Relaxed surfaces of Ge (Pm-3n)

Miller indices refer to the conventional cell with roughly a = 10.6 Å. A slab's termination, or an adsorbate's site, needn't be the most stable one. Unless it was free, the lattice is the bulk crystal's, which may come from another functional.

A (310) slab (Ge184), relaxed in r2SCAN with the first 108 atoms held:
184
Lattice="10.5862 0 0 0 33.4766 0 0 0 30.1253" pbc="T T F"
Ge 3.258 13.783 11.219
Ge 7.328 13.783 11.219
Ge 5.293 22.785 11.181
Ge 1.945 15.85 11.271
Ge 8.642 15.85 11.271
Ge 3.348 32.589 11.271
Ge 7.238 32.589 11.271
Ge 2.647 8.369 11.715
Ge 7.94 8.369 11.715
Ge 1.945 0.888 12.159
Ge 8.642 0.888 12.159
Ge 3.258 2.955 12.211
Ge 7.328 2.955 12.211
Ge 3.348 17.626 12.159
Ge 7.238 17.626 12.159
Ge 5.293 27.43 12.249
Ge 1.241 6.439 12.358
Ge 9.345 6.439 12.358
Ge 1.945 12.161 12.501
Ge 8.642 12.161 12.501
Ge 3.348 28.899 12.501
Ge 7.238 28.899 12.501
Ge 5.293 14.228 12.552
Ge 0 22.597 12.552
Ge 0 15.598 12.74
Ge 2.035 21.263 12.996
Ge 8.551 21.263 12.996
Ge 4.052 31.159 13.132
Ge 6.534 31.159 13.132
Ge 5.293 16.602 13.242
Ge 0 26.928 13.253
Ge 0 13.244 13.525
Ge 5.293 23.57 13.536
Ge 4.052 9.013 13.645
Ge 6.534 9.013 13.645
Ge 2.035 18.909 13.781
Ge 8.551 18.909 13.781
Ge 0 24.573 14.038
Ge 0 17.575 14.226
Ge 5.293 25.944 14.226
Ge 3.348 11.273 14.277
Ge 7.238 11.273 14.277
Ge 1.945 28.011 14.277
Ge 8.642 28.011 14.277
Ge 1.241 0.257 14.419
Ge 9.345 0.257 14.419
Ge 5.293 12.742 14.529
Ge 3.258 3.74 14.566
Ge 7.328 3.74 14.566
Ge 1.945 5.807 14.619
Ge 8.642 5.807 14.619
Ge 3.348 22.546 14.619
Ge 7.238 22.546 14.619
Ge 2.647 31.803 15.063
Ge 7.94 31.803 15.063
Ge 3.348 7.583 15.507
Ge 7.238 7.583 15.507
Ge 1.945 24.321 15.507
Ge 8.642 24.321 15.507
Ge 5.293 17.387 15.597
Ge 3.258 26.389 15.559
Ge 7.328 26.389 15.559
Ge 1.241 29.872 15.706
Ge 9.345 29.872 15.706
Ge 1.945 2.118 15.849
Ge 8.642 2.118 15.849
Ge 3.348 18.856 15.849
Ge 7.238 18.856 15.849
Ge 5.293 4.185 15.9
Ge 0 12.554 15.9
Ge 0 5.555 16.087
Ge 2.035 11.22 16.344
Ge 8.551 11.22 16.344
Ge 4.052 21.116 16.48
Ge 6.534 21.116 16.48
Ge 5.293 6.559 16.589
Ge 0 16.885 16.601
Ge 0 3.201 16.872
Ge 5.293 13.527 16.883
Ge 4.052 32.446 16.993
Ge 6.534 32.446 16.993
Ge 2.035 8.866 17.129
Ge 8.551 8.866 17.129
Ge 0 14.531 17.385
Ge 3.348 1.23 17.624
Ge 7.238 1.23 17.624
Ge 0 7.532 17.573
Ge 5.293 15.901 17.573
Ge 1.945 17.968 17.624
Ge 8.642 17.968 17.624
Ge 1.241 23.69 17.767
Ge 9.345 23.69 17.767
Ge 5.293 2.699 17.876
Ge 3.258 27.174 17.914
Ge 7.328 27.174 17.914
Ge 3.348 12.503 17.966
Ge 7.238 12.503 17.966
Ge 1.945 29.241 17.966
Ge 8.642 29.241 17.966
Ge 2.647 21.76 18.41
Ge 7.94 21.76 18.41
Ge 5.293 7.344 18.944
Ge 1.945 14.278 18.854
Ge 8.642 14.278 18.854
Ge 3.258 16.346 18.907
Ge 7.328 16.346 18.907
Ge 3.348 31.017 18.854
Ge 7.238 31.017 18.854
Ge 4.009 28.997 6.709
Ge 6.577 28.997 6.709
Ge 3.404 23.727 7.447
Ge 7.182 23.727 7.447
Ge 5.293 33.115 7.636
Ge 3.833 31.124 7.859
Ge 6.753 31.124 7.859
Ge 2.172 25.654 8.26
Ge 8.414 25.654 8.26
Ge 3.374 27.713 8.761
Ge 7.212 27.713 8.761
Ge 2.119 22.665 9.202
Ge 8.468 22.665 9.202
Ge 5.293 24.275 9.161
Ge 0 25.675 9.412
Ge 0 3.398 9.487
Ge 0 32.43 9.591
Ge 2.095 31.23 9.665
Ge 8.491 31.23 9.665
Ge 5.293 26.67 9.882
Ge 5.293 0.106 10.135
Ge 0 23.348 10.212
Ge 2.05 28.899 10.434
Ge 8.536 28.899 10.434
Ge 4.146 19.209 10.543
Ge 6.44 19.209 10.543
Ge 0 1.148 10.677
Ge 5.293 2.516 10.857
Ge 3.304 21.42 10.919
Ge 7.282 21.42 10.919
Ge 0 27.63 10.893
Ge 1.548 4.358 11.127
Ge 9.039 4.358 11.127
Ge 1.158 10.118 11.568
Ge 9.428 10.118 11.568
Ge 1.161 20.012 18.55
Ge 9.425 20.012 18.55
Ge 1.535 25.798 18.943
Ge 9.051 25.798 18.943
Ge 0 2.518 19.241
Ge 3.384 8.855 19.17
Ge 7.202 8.855 19.17
Ge 5.293 27.363 19.458
Ge 0 29.199 19.514
Ge 2.029 1.181 19.687
Ge 8.557 1.181 19.687
Ge 0 6.897 19.93
Ge 4.058 11.12 19.883
Ge 6.528 11.12 19.883
Ge 5.293 29.892 19.919
Ge 5.293 3.477 20.237
Ge 1.925 32.274 20.417
Ge 8.662 32.274 20.417
Ge 0 26.833 20.452
Ge 0 4.537 20.67
Ge 5.293 5.889 20.929
Ge 1.961 7.976 20.93
Ge 8.625 7.976 20.93
Ge 1.208 13.005 20.852
Ge 9.378 13.005 20.852
Ge 3.325 2.464 21.324
Ge 7.261 2.464 21.324
Ge 0 30.929 21.412
Ge 2.2 4.589 21.748
Ge 8.386 4.589 21.748
Ge 1.205 10.185 21.755
Ge 9.381 10.185 21.755
Ge 2.991 11.856 22.121
Ge 7.596 11.856 22.121
Ge 3.786 32.229 22.098
Ge 6.8 32.229 22.098
Ge 5.293 30.294 22.445
Ge 3.349 6.56 22.477
Ge 7.237 6.56 22.477
Ge 4.079 0.935 23.098
Ge 6.507 0.935 23.098

A (310) slab (Ge184), relaxed in r2SCAN with the first 108 atoms held:
184
Lattice="10.5862 0 0 0 33.4766 0 0 0 30.1253" pbc="T T F"
Ge 3.258 13.783 11.219
Ge 7.328 13.783 11.219
Ge 5.293 22.785 11.181
Ge 1.945 15.85 11.271
Ge 8.642 15.85 11.271
Ge 3.348 32.589 11.271
Ge 7.238 32.589 11.271
Ge 2.647 8.369 11.715
Ge 7.94 8.369 11.715
Ge 1.945 0.888 12.159
Ge 8.642 0.888 12.159
Ge 3.258 2.955 12.211
Ge 7.328 2.955 12.211
Ge 3.348 17.626 12.159
Ge 7.238 17.626 12.159
Ge 5.293 27.43 12.249
Ge 1.241 6.439 12.358
Ge 9.345 6.439 12.358
Ge 1.945 12.161 12.501
Ge 8.642 12.161 12.501
Ge 3.348 28.899 12.501
Ge 7.238 28.899 12.501
Ge 5.293 14.228 12.552
Ge 0 22.597 12.552
Ge 0 15.598 12.74
Ge 2.035 21.263 12.996
Ge 8.551 21.263 12.996
Ge 4.052 31.159 13.132
Ge 6.534 31.159 13.132
Ge 5.293 16.602 13.242
Ge 0 26.928 13.253
Ge 0 13.244 13.525
Ge 5.293 23.57 13.536
Ge 4.052 9.013 13.645
Ge 6.534 9.013 13.645
Ge 2.035 18.909 13.781
Ge 8.551 18.909 13.781
Ge 0 24.573 14.038
Ge 0 17.575 14.226
Ge 5.293 25.944 14.226
Ge 3.348 11.273 14.277
Ge 7.238 11.273 14.277
Ge 1.945 28.011 14.277
Ge 8.642 28.011 14.277
Ge 1.241 0.257 14.419
Ge 9.345 0.257 14.419
Ge 5.293 12.742 14.529
Ge 3.258 3.74 14.566
Ge 7.328 3.74 14.566
Ge 1.945 5.807 14.619
Ge 8.642 5.807 14.619
Ge 3.348 22.546 14.619
Ge 7.238 22.546 14.619
Ge 2.647 31.803 15.063
Ge 7.94 31.803 15.063
Ge 3.348 7.583 15.507
Ge 7.238 7.583 15.507
Ge 1.945 24.321 15.507
Ge 8.642 24.321 15.507
Ge 5.293 17.387 15.597
Ge 3.258 26.389 15.559
Ge 7.328 26.389 15.559
Ge 1.241 29.872 15.706
Ge 9.345 29.872 15.706
Ge 1.945 2.118 15.849
Ge 8.642 2.118 15.849
Ge 3.348 18.856 15.849
Ge 7.238 18.856 15.849
Ge 5.293 4.185 15.9
Ge 0 12.554 15.9
Ge 0 5.555 16.087
Ge 2.035 11.22 16.344
Ge 8.551 11.22 16.344
Ge 4.052 21.116 16.48
Ge 6.534 21.116 16.48
Ge 5.293 6.559 16.589
Ge 0 16.885 16.601
Ge 0 3.201 16.872
Ge 5.293 13.527 16.883
Ge 4.052 32.446 16.993
Ge 6.534 32.446 16.993
Ge 2.035 8.866 17.129
Ge 8.551 8.866 17.129
Ge 0 14.531 17.385
Ge 3.348 1.23 17.624
Ge 7.238 1.23 17.624
Ge 0 7.532 17.573
Ge 5.293 15.901 17.573
Ge 1.945 17.968 17.624
Ge 8.642 17.968 17.624
Ge 1.241 23.69 17.767
Ge 9.345 23.69 17.767
Ge 5.293 2.699 17.876
Ge 3.258 27.174 17.914
Ge 7.328 27.174 17.914
Ge 3.348 12.503 17.966
Ge 7.238 12.503 17.966
Ge 1.945 29.241 17.966
Ge 8.642 29.241 17.966
Ge 2.647 21.76 18.41
Ge 7.94 21.76 18.41
Ge 5.293 7.344 18.944
Ge 1.945 14.278 18.854
Ge 8.642 14.278 18.854
Ge 3.258 16.346 18.907
Ge 7.328 16.346 18.907
Ge 3.348 31.017 18.854
Ge 7.238 31.017 18.854
Ge 4.014 29.019 6.721
Ge 6.572 29.019 6.721
Ge 3.405 23.725 7.438
Ge 7.181 23.725 7.438
Ge 5.293 33.134 7.707
Ge 3.841 31.145 7.882
Ge 6.745 31.145 7.882
Ge 2.168 25.654 8.247
Ge 8.418 25.654 8.247
Ge 3.376 27.712 8.756
Ge 7.211 27.712 8.756
Ge 2.113 22.66 9.191
Ge 8.473 22.66 9.191
Ge 5.293 24.275 9.161
Ge 0 25.676 9.419
Ge 0 3.404 9.539
Ge 0 32.435 9.569
Ge 2.088 31.232 9.673
Ge 8.498 31.232 9.673
Ge 5.293 26.671 9.882
Ge 5.293 0.193 10.193
Ge 0 23.356 10.214
Ge 2.051 28.897 10.433
Ge 8.535 28.897 10.433
Ge 4.146 19.21 10.546
Ge 6.44 19.21 10.546
Ge 0 1.146 10.687
Ge 5.293 2.7 10.694
Ge 3.3 21.422 10.914
Ge 7.286 21.422 10.914
Ge 0 27.633 10.895
Ge 1.548 4.344 11.165
Ge 9.038 4.344 11.165
Ge 1.159 10.119 11.563
Ge 9.428 10.119 11.563
Ge 1.159 20.011 18.552
Ge 9.427 20.011 18.552
Ge 1.534 25.797 18.939
Ge 9.052 25.797 18.939
Ge 0 2.521 19.242
Ge 3.386 8.858 19.17
Ge 7.2 8.858 19.17
Ge 5.293 27.366 19.453
Ge 0 29.19 19.511
Ge 2.031 1.186 19.689
Ge 8.555 1.186 19.689
Ge 0 6.906 19.932
Ge 4.059 11.124 19.887
Ge 6.527 11.124 19.887
Ge 5.293 29.894 19.926
Ge 5.293 3.477 20.237
Ge 1.924 32.276 20.41
Ge 8.662 32.276 20.41
Ge 0 26.832 20.451
Ge 0 4.543 20.67
Ge 5.293 5.887 20.925
Ge 1.961 7.987 20.931
Ge 8.625 7.987 20.931
Ge 1.209 13.011 20.854
Ge 9.377 13.011 20.854
Ge 3.315 2.482 21.322
Ge 7.272 2.482 21.322
Ge 0 30.926 21.397
Ge 2.188 4.603 21.767
Ge 8.398 4.603 21.767
Ge 1.204 10.194 21.758
Ge 9.382 10.194 21.758
Ge 2.995 11.861 22.123
Ge 7.592 11.861 22.123
Ge 3.778 32.177 22.101
Ge 6.808 32.177 22.101
Ge 3.353 6.569 22.473
Ge 7.233 6.569 22.473
Ge 5.293 30.247 22.465
Ge 4.094 0.909 23.035
Ge 6.492 0.909 23.035

A (100) slab (Ge92), relaxed in r2SCAN:
92
Lattice="10.5862 0 0 0 21.1724 0 0 0 24.4862" pbc="T T F"
Ge 3.002 15.879 6.651
Ge 7.584 15.879 6.651
Ge 1.201 14.431 7.514
Ge 9.385 14.431 7.514
Ge 1.201 17.328 7.514
Ge 9.385 17.328 7.514
Ge 3.362 10.869 7.893
Ge 7.224 10.869 7.893
Ge 3.362 20.889 7.893
Ge 7.224 20.889 7.893
Ge 1.954 12.619 9.013
Ge 8.633 12.619 9.013
Ge 4.066 15.879 9.01
Ge 6.52 15.879 9.01
Ge 1.954 19.14 9.013
Ge 8.633 19.14 9.013
Ge 2.188 1.399 9.126
Ge 8.398 1.399 9.126
Ge 4.13 5.293 9.065
Ge 6.456 5.293 9.065
Ge 2.188 9.187 9.126
Ge 8.398 9.187 9.126
Ge 5.293 10.68 9.583
Ge 5.293 21.079 9.583
Ge 0 1.162 10.207
Ge 3.328 3.289 10.185
Ge 7.258 3.289 10.185
Ge 3.328 7.297 10.185
Ge 7.258 7.297 10.185
Ge 0 9.425 10.207
Ge 0 11.902 10.303
Ge 0 19.857 10.303
Ge 3.386 13.976 10.419
Ge 7.201 13.976 10.419
Ge 3.386 17.783 10.419
Ge 7.201 17.783 10.419
Ge 5.293 2.008 10.911
Ge 5.293 8.578 10.911
Ge 5.293 12.62 11.105
Ge 5.293 19.138 11.105
Ge 0 2.689 12.143
Ge 2.049 4.055 12.128
Ge 8.537 4.055 12.128
Ge 2.049 6.532 12.128
Ge 8.537 6.532 12.128
Ge 0 7.897 12.143
Ge 0 13.275 12.343
Ge 0 18.483 12.343
Ge 2.049 14.641 12.358
Ge 8.537 14.641 12.358
Ge 2.049 17.118 12.358
Ge 8.537 17.118 12.358
Ge 5.293 2.034 13.381
Ge 5.293 8.552 13.381
Ge 5.293 12.595 13.575
Ge 5.293 19.164 13.575
Ge 3.386 3.389 14.067
Ge 7.201 3.389 14.067
Ge 3.386 7.197 14.067
Ge 7.201 7.197 14.067
Ge 0 1.315 14.183
Ge 0 9.271 14.183
Ge 0 11.748 14.279
Ge 3.328 13.876 14.301
Ge 7.258 13.876 14.301
Ge 3.328 17.883 14.301
Ge 7.258 17.883 14.301
Ge 0 20.011 14.279
Ge 5.293 0.093 14.903
Ge 5.293 10.493 14.903
Ge 2.188 11.985 15.36
Ge 8.398 11.985 15.36
Ge 4.13 15.879 15.422
Ge 6.456 15.879 15.422
Ge 2.188 19.773 15.36
Ge 8.398 19.773 15.36
Ge 1.954 2.032 15.473
Ge 8.633 2.032 15.473
Ge 4.066 5.293 15.476
Ge 6.52 5.293 15.476
Ge 1.954 8.554 15.473
Ge 8.633 8.554 15.473
Ge 3.362 0.283 16.593
Ge 7.224 0.283 16.593
Ge 3.362 10.303 16.593
Ge 7.224 10.303 16.593
Ge 1.201 3.845 16.973
Ge 9.385 3.845 16.973
Ge 1.201 6.742 16.973
Ge 9.385 6.742 16.973
Ge 3.002 5.293 17.835
Ge 7.584 5.293 17.835
